Relaxed structures: Fm-3m NaI(100) on Pmn21 Cu3AsS4(110)

6 cells of NaI(100) on 2 of Cu3AsS4(110), with [001] along [001]; the film is strained by +1.6% and −4.3% in the plane and +0.9% along its normal. The learned potential PET-MAD placed the film on the substrate, for up to three pairs of terminations. DFT then relaxed up to 6 Å on each side of the interface, with the rest of the substrate held and the rest of the film rigid, and the same atoms of each slab alone.

The interface (20 As, 60 Cu, 36 I, 36 Na and 80 S atoms), relaxed in r2SCAN+rVV10:
232
Lattice="6.1074 0 0 0 19.4467 0 0 0 56" pbc="T T F"
S 3.785 2.035 7.05
S 3.785 11.758 7.05
S 0.773 4.373 7.523
S 0.773 14.097 7.523
Cu 5.856 2.414 7.711
Cu 5.856 12.138 7.711
Cu 2.853 3.802 8.011
Cu 2.853 13.525 8.011
S 3.757 8.398 8.185
S 3.757 18.122 8.185
S 0.78 0.653 8.553
S 0.78 10.377 8.553
As 3.045 0.705 8.652
As 3.045 10.428 8.652
Cu 5.821 8.487 8.893
Cu 5.821 18.211 8.893
As 0.02 4.949 9.514
S 3.888 5.043 9.491
As 0.02 14.672 9.514
S 3.888 14.767 9.491
Cu 3.115 7.124 9.925
Cu 3.115 16.847 9.925
S 0.856 6.981 9.972
S 0.856 16.704 9.972
Cu 6.067 1.437 10.552
Cu 6.067 11.16 10.552
S 3.796 1.427 10.667
S 3.796 11.15 10.667
Cu 3.044 3.56 11.029
Cu 3.044 13.284 11.029
S 0.765 3.526 11.066
S 0.765 13.249 11.066
S 3.849 7.721 11.963
Cu 6.103 7.721 11.953
S 3.849 17.444 11.963
Cu 6.103 17.444 11.953
S 0.753 0.115 12.273
Cu 3.01 0.062 12.305
S 0.753 9.838 12.273
Cu 3.01 9.786 12.305
S 3.807 4.242 13.117
Cu 6.064 4.267 13.061
S 3.807 13.965 13.117
Cu 6.064 13.99 13.061
S 0.817 6.306 13.531
As 3.055 6.324 13.51
S 0.817 16.029 13.531
As 3.055 16.047 13.51
As 0.002 0.792 14.28
S 3.871 0.81 14.26
As 0.002 10.516 14.28
S 3.871 10.533 14.26
Cu 3.01 2.849 14.73
S 0.753 2.874 14.674
S 0.753 12.598 14.674
Cu 3.01 12.572 14.73
S 3.807 7.001 15.518
Cu 6.064 7.054 15.485
S 3.807 16.724 15.518
Cu 6.064 16.777 15.485
S 0.779 9.144 15.857
Cu 3.048 9.139 15.862
S 0.779 18.867 15.857
Cu 3.048 18.863 15.862
S 3.833 3.506 16.749
Cu 6.101 3.51 16.744
S 3.833 13.229 16.749
Cu 6.101 13.233 16.744
S 0.753 5.648 17.087
Cu 3.01 5.596 17.12
Cu 3.01 15.319 17.12
S 0.753 15.372 17.087
S 3.807 0.052 17.932
Cu 6.064 0.077 17.876
S 3.807 9.775 17.932
Cu 6.064 9.8 17.876
S 0.817 2.116 18.346
As 3.055 2.134 18.326
S 0.817 11.839 18.346
As 3.055 11.857 18.326
As 0.002 6.326 19.095
S 3.871 6.344 19.075
As 0.002 16.049 19.095
S 3.871 16.067 19.075
S 0.753 8.408 19.489
Cu 3.01 8.383 19.545
S 0.753 18.131 19.489
Cu 3.01 18.106 19.545
S 3.807 2.811 20.333
Cu 6.064 2.864 20.3
S 3.807 12.534 20.333
Cu 6.064 12.587 20.3
Cu 3.048 4.95 20.677
S 0.779 4.954 20.672
S 0.779 14.677 20.672
Cu 3.048 14.673 20.677
S 3.833 9.039 21.564
Cu 6.101 9.043 21.559
S 3.833 18.762 21.564
Cu 6.101 18.767 21.559
Cu 3.01 1.406 21.935
S 0.753 1.459 21.902
Cu 3.01 11.129 21.935
S 0.753 11.182 21.902
S 3.807 5.585 22.747
Cu 6.064 5.611 22.691
S 3.807 15.309 22.747
Cu 6.064 15.334 22.691
As 3.055 7.667 23.141
As 3.055 17.391 23.141
S 0.817 7.65 23.161
S 0.817 17.373 23.161
As 0.002 2.136 23.91
S 3.871 2.154 23.89
As 0.002 11.859 23.91
S 3.871 11.877 23.89
S 0.753 4.218 24.304
S 0.753 13.941 24.304
Cu 3.01 4.193 24.36
Cu 3.01 13.916 24.36
Cu 6.046 8.369 25.111
Cu 6.082 18.117 25.111
S 3.8 8.309 25.165
S 3.834 18.071 25.159
S 0.804 10.443 25.432
Cu 3.063 10.44 25.442
Cu 3.048 0.745 25.473
S 0.786 0.761 25.484
S 3.889 14.63 26.341
Cu 6.038 4.836 26.371
S 3.766 4.914 26.392
Cu 0.052 14.583 26.407
S 0.698 6.972 26.715
S 0.83 16.736 26.688
Cu 2.946 7.005 26.864
Cu 3.091 16.722 26.863
Cu 0.016 1.42 27.507
S 3.862 1.49 27.475
Cu 0.074 11.049 27.469
S 3.92 11.115 27.45
As 2.962 3.509 27.936
S 0.919 13.098 27.909
As 3.159 13.173 27.874
S 0.724 3.489 28.037
Cu 2.769 9.594 28.504
Cu 2.866 19.394 28.644
As 6.027 7.705 28.703
As 0.127 17.477 28.698
S 3.963 17.509 28.836
S 3.771 7.687 28.87
S 0.745 0.076 29.18
S 0.689 9.725 29.174
Cu 6.004 14.309 29.412
Cu 3.033 15.733 29.668
Cu 5.836 4.358 29.84
S 3.946 13.735 29.875
S 3.651 4.032 29.954
Cu 2.826 6.118 30.17
S 0.943 16.08 30.221
S 0.605 6.38 30.293
I 5.87 3.429 32.624
I 2.488 0.183 32.717
Na 5.538 0.106 32.778
Na 2.787 3.33 32.775
Na 2.315 10.006 32.821
I 5.364 9.978 32.807
I 2.853 6.629 32.934
I 2.053 13.198 32.935
Na 5.861 6.84 32.971
Na 5.119 13.174 32.984
Na 1.997 16.447 33.019
I 5.035 16.374 33.092
Na 2.421 0.188 35.989
I 5.474 0.245 36.035
I 2.522 3.435 36.018
Na 5.577 3.437 36.049
Na 5.414 9.942 36.026
Na 2.537 6.666 36.149
I 5.592 6.658 36.108
I 2.362 9.886 36.059
Na 2.251 13.17 36.091
I 5.306 13.146 36.155
I 2.23 16.425 36.174
Na 5.285 16.405 36.165
I 2.382 0.194 39.316
Na 5.436 0.194 39.316
Na 2.382 3.435 39.316
I 5.436 3.435 39.316
I 2.382 6.677 39.316
Na 5.436 6.677 39.316
Na 2.382 9.918 39.316
I 5.436 9.918 39.316
I 2.382 13.159 39.316
Na 5.436 13.159 39.316
Na 2.382 16.4 39.316
I 5.436 16.4 39.316
Na 2.382 0.194 42.536
I 5.436 0.194 42.536
I 2.382 3.435 42.536
Na 5.436 3.435 42.536
Na 2.382 6.677 42.536
I 5.436 6.677 42.536
I 2.382 9.918 42.536
Na 5.436 9.918 42.536
Na 2.382 13.159 42.536
I 5.436 13.159 42.536
I 2.382 16.4 42.536
Na 5.436 16.4 42.536
I 2.388 0.196 45.707
I 5.441 3.437 45.707
I 2.388 6.678 45.707
I 5.441 9.92 45.707
I 2.388 13.161 45.707
I 5.441 16.402 45.707
Na 5.444 0.202 45.781
Na 2.39 3.443 45.781
Na 5.444 6.684 45.781
Na 2.39 9.925 45.781
Na 5.444 13.167 45.781
Na 2.39 16.408 45.781
Na 2.391 0.2 48.818
Na 5.445 3.441 48.818
Na 2.391 6.682 48.818
Na 5.445 9.923 48.818
Na 2.391 13.165 48.818
Na 5.445 16.406 48.818
I 5.445 0.198 49.017
I 2.391 3.439 49.017
I 5.445 6.68 49.017
I 2.391 9.921 49.017
I 5.445 13.163 49.017
I 2.391 16.404 49.017

The strained slab of Fm-3m NaI(100) alone (36 I and 36 Na atoms), relaxed in r2SCAN+rVV10:
72
Lattice="6.1074 0 0 0 19.4467 0 0 0 30.24" pbc="T T F"
I 2.38 0.206 7.032
I 5.435 3.454 7.04
I 2.379 6.69 7.032
I 5.436 9.932 7.035
I 2.384 13.171 7.036
I 5.438 16.413 7.037
Na 5.436 0.217 7.233
Na 2.38 3.449 7.228
Na 5.433 6.703 7.226
Na 2.381 9.928 7.233
Na 5.437 13.174 7.228
Na 2.382 16.424 7.226
Na 2.38 0.205 10.258
I 5.434 0.205 10.337
I 2.38 3.446 10.336
Na 5.433 3.448 10.253
Na 2.382 6.686 10.261
I 5.435 6.689 10.337
I 2.382 9.929 10.338
Na 5.435 9.931 10.26
Na 2.382 13.171 10.254
I 5.436 13.167 10.338
I 2.381 16.412 10.337
Na 5.435 16.409 10.26
I 2.376 0.203 13.507
Na 5.43 0.203 13.507
Na 2.376 3.445 13.507
I 5.43 3.445 13.507
I 2.376 6.686 13.507
Na 5.43 6.686 13.507
Na 2.376 9.927 13.507
I 5.43 9.927 13.507
I 2.376 13.168 13.507
Na 5.43 13.168 13.507
Na 2.376 16.409 13.507
I 5.43 16.409 13.507
Na 2.376 0.203 16.727
I 5.43 0.203 16.727
I 2.376 3.445 16.727
Na 5.43 3.445 16.727
Na 2.376 6.686 16.727
I 5.43 6.686 16.727
I 2.376 9.927 16.727
Na 5.43 9.927 16.727
Na 2.376 13.168 16.727
I 5.43 13.168 16.727
I 2.376 16.409 16.727
Na 5.43 16.409 16.727
I 2.381 0.205 19.898
I 5.435 3.447 19.898
I 2.381 6.688 19.898
I 5.435 9.929 19.898
I 2.381 13.17 19.898
I 5.435 16.411 19.898
Na 5.437 0.211 19.972
Na 2.384 3.452 19.972
Na 5.437 6.694 19.972
Na 2.384 9.935 19.972
Na 5.437 13.176 19.972
Na 2.384 16.417 19.972
Na 2.385 0.209 23.009
Na 5.439 3.45 23.009
Na 2.385 6.692 23.009
Na 5.439 9.933 23.009
Na 2.385 13.174 23.009
Na 5.439 16.415 23.009
I 5.439 0.207 23.208
I 2.385 3.448 23.208
I 5.439 6.69 23.208
I 2.385 9.931 23.208
I 5.439 13.172 23.208
I 2.385 16.413 23.208
